Relaxed surfaces of PtMnO4 (I41md)

Miller indices refer to the conventional cell with roughly a = 6.3 Å, c = 6.0 Å. A slab's termination, or an adsorbate's site, needn't be the most stable one. Unless it was free, the lattice is the bulk crystal's, which may come from another functional.

A (100) slab (8 Mn, 32 O and 8 Pt atoms, net moment 1 μB), relaxed in r2SCAN:
48
Lattice="6.0241 0 0 0 6.3223 0 0 0 26.2438" pbc="T T F"
O 4.427 0 7.141
O 1.588 0 7.167
Mn 3.016 0 8.247
O 3.112 1.953 8.25
O 5.937 1.977 8.203
O 5.937 4.345 8.203
O 3.112 4.369 8.25
Pt 6.016 0 8.34
Pt 1.525 3.161 8.293
Mn 4.5 3.161 8.532
O 4.449 0 9.549
O 1.569 0 9.602
O 4.581 3.161 10.34
O 1.411 3.161 10.362
Mn 1.475 0 11.479
Pt 4.518 0 11.502
O 0.06 1.242 11.526
O 2.938 1.2 11.525
O 0.06 5.081 11.526
O 2.938 5.122 11.525
Pt 2.996 3.161 11.564
Mn 6.021 3.161 11.598
O 1.436 3.161 12.774
O 4.571 3.161 12.813
O 1.559 0 13.431
O 4.448 0 13.47
Mn 3.009 0 14.646
Pt 6.008 0 14.679
O 3.072 1.92 14.718
O 5.95 1.961 14.718
Pt 1.505 3.161 14.742
O 3.072 4.403 14.718
O 5.95 4.361 14.718
Mn 4.487 3.161 14.764
O 1.569 0 15.904
O 4.423 0 15.882
O 4.581 3.161 16.642
O 1.437 3.161 16.695
Mn 1.488 0 17.712
Pt 3.004 3.161 17.904
Pt 4.537 0 17.951
O 0.1 1.208 17.994
O 2.925 1.184 18.041
Mn 0.004 3.161 17.996
O 0.1 5.114 17.994
O 2.925 5.138 18.041
O 1.415 3.161 19.103
O 4.6 3.161 19.077

A (310) slab (12 Mn, 48 O and 12 Pt atoms, net moment 0.7 μB), relaxed in r2SCAN with the first 32 atoms held:
72
Lattice="6.0241 0 0 -3.0121 9.9964 0 0 0 26.8448" pbc="T T F"
O 1.573 9.604 11.139
O -1.578 9.618 11.179
Mn 1.485 2.999 11.315
Pt 4.519 2.999 11.315
O -1.439 6.39 11.492
O 1.434 6.377 11.452
O 0.067 1.822 11.708
O 2.94 1.863 11.694
Pt 3.013 0 12.315
Mn 6.003 0 12.315
O -0.072 8.134 12.936
O 3.079 8.174 12.923
O 1.573 3.606 13.138
O 4.446 3.62 13.178
Mn -1.528 6.997 13.315
Pt 1.507 6.997 13.315
O 1.434 0.379 13.451
O 4.585 0.392 13.492
O 3.079 5.821 13.707
O -0.072 5.861 13.694
Pt 0.001 3.999 14.314
Mn 2.991 3.999 14.314
O -0.072 2.136 14.935
O 3.079 2.176 14.922
O -1.439 7.605 15.137
O 1.434 7.618 15.177
Pt 1.507 1 15.314
Mn 4.497 1 15.314
O 1.573 4.391 15.491
O 4.446 4.377 15.451
O 0.067 9.819 15.706
O 2.94 9.86 15.693
O 1.627 1.828 7.22
O 4.415 1.878 7.201
Mn 3.028 1.845 8.298
Pt 0.024 2.031 8.362
O 2.894 9.969 8.657
O 3.11 0.059 8.769
O 1.416 5.547 9.192
O -1.426 5.584 9.196
Pt -1.505 8.921 9.206
Mn 1.498 8.982 9.435
O 1.604 2.408 9.527
O 4.447 2.442 9.455
O 2.918 7.768 9.485
O 0.096 7.77 9.558
Mn -0.003 5.939 10.23
Pt 3.006 5.981 10.314
O 0.067 4.158 10.946
O 2.949 4.16 11.013
Mn -0.012 7.995 16.304
Pt 3.007 7.999 16.326
O 0.105 6.233 17.043
O 4.586 1.635 17.113
O 1.445 1.663 17.157
Mn 1.492 4.964 17.2
O 2.918 6.21 17.154
Pt -1.485 5.06 17.413
O 1.43 8.514 17.425
O -1.429 8.405 17.472
O 0.103 3.927 17.829
O 2.929 3.964 17.869
Pt 3.012 2.025 18.313
Mn 0.005 2.03 18.407
O 0.099 0.228 18.999
O 2.943 0.215 19.041
Mn -1.499 8.934 19.231
Pt 1.528 9.058 19.34
O 4.598 2.398 19.43
O 1.423 2.397 19.452
O -0.091 8.022 19.861
O 3.131 8.013 19.855

A (301) slab (12 Mn, 48 O and 12 Pt atoms, net moment 0.7 μB), relaxed in r2SCAN with the first 27 atoms held:
72
Lattice="6.3223 0 0 -3.1611 9.5732 0 0 0 26.5673" pbc="T T F"
O 0 7.967 11.118
Mn 0 1.73 11.265
O 3.161 4.899 11.47
O 1.198 0.356 11.746
O 5.124 0.356 11.746
Pt 3.161 0.288 11.77
O 0 5.269 12.107
Pt 3.161 8.439 12.267
O 3.161 2.173 12.379
O -1.921 6.955 12.786
Mn 0 7.039 12.757
O 1.921 6.955 12.786
O 0 2.281 13.108
Mn 3.161 5.617 13.254
O 0 8.786 13.46
O 1.963 4.243 13.735
O 4.359 4.243 13.735
Pt 0 4.174 13.759
O 3.161 9.156 14.096
Pt 3.161 2.753 14.256
O 0 6.06 14.368
Mn 0 1.352 14.746
O 1.921 1.269 14.776
O 4.401 1.269 14.776
O 3.161 6.168 15.097
Mn 0 9.504 15.244
O 0 3.1 15.449
O 0 0.116 7.209
O 1.889 1.994 7.625
O 4.434 1.994 7.625
Pt 0 1.956 7.892
O 3.161 7.022 8.077
Pt 3.161 0.679 8.253
O 0 3.814 8.399
O -1.215 8.681 8.699
O 1.215 8.681 8.699
Mn 3.161 8.687 8.681
O 3.161 4.07 9.182
Mn 0 7.465 9.387
O 0 0.949 9.544
O -1.19 6.009 9.611
O 1.19 6.009 9.611
Pt 3.161 5.97 9.752
O 3.161 1.371 10.103
Pt 0 4.508 10.203
O 3.161 7.845 10.399
Mn 3.161 3.202 10.72
O 1.236 3.065 10.794
O 5.086 3.065 10.794
O -1.199 8.147 15.74
O 1.199 8.147 15.74
Pt 3.161 8.066 15.735
O 3.161 3.487 16.089
Pt 0 6.683 16.321
O 0 0.41 16.378
Mn 3.161 5.191 16.8
O -1.217 5.183 16.869
O 1.217 5.183 16.869
O 3.161 0.553 17.064
Mn 0 3.808 17.099
O 3.161 6.94 17.4
Pt 3.161 2.463 17.792
O 1.189 2.597 17.906
O 5.133 2.597 17.906
O 0 7.485 18.142
Pt 0 1.083 18.403
O 3.161 4.351 18.394
Mn 0 9.237 18.614
Mn 3.161 7.883 18.974
O -1.841 9.25 19.04
O 1.841 9.25 19.04
O 3.161 1.377 19.418
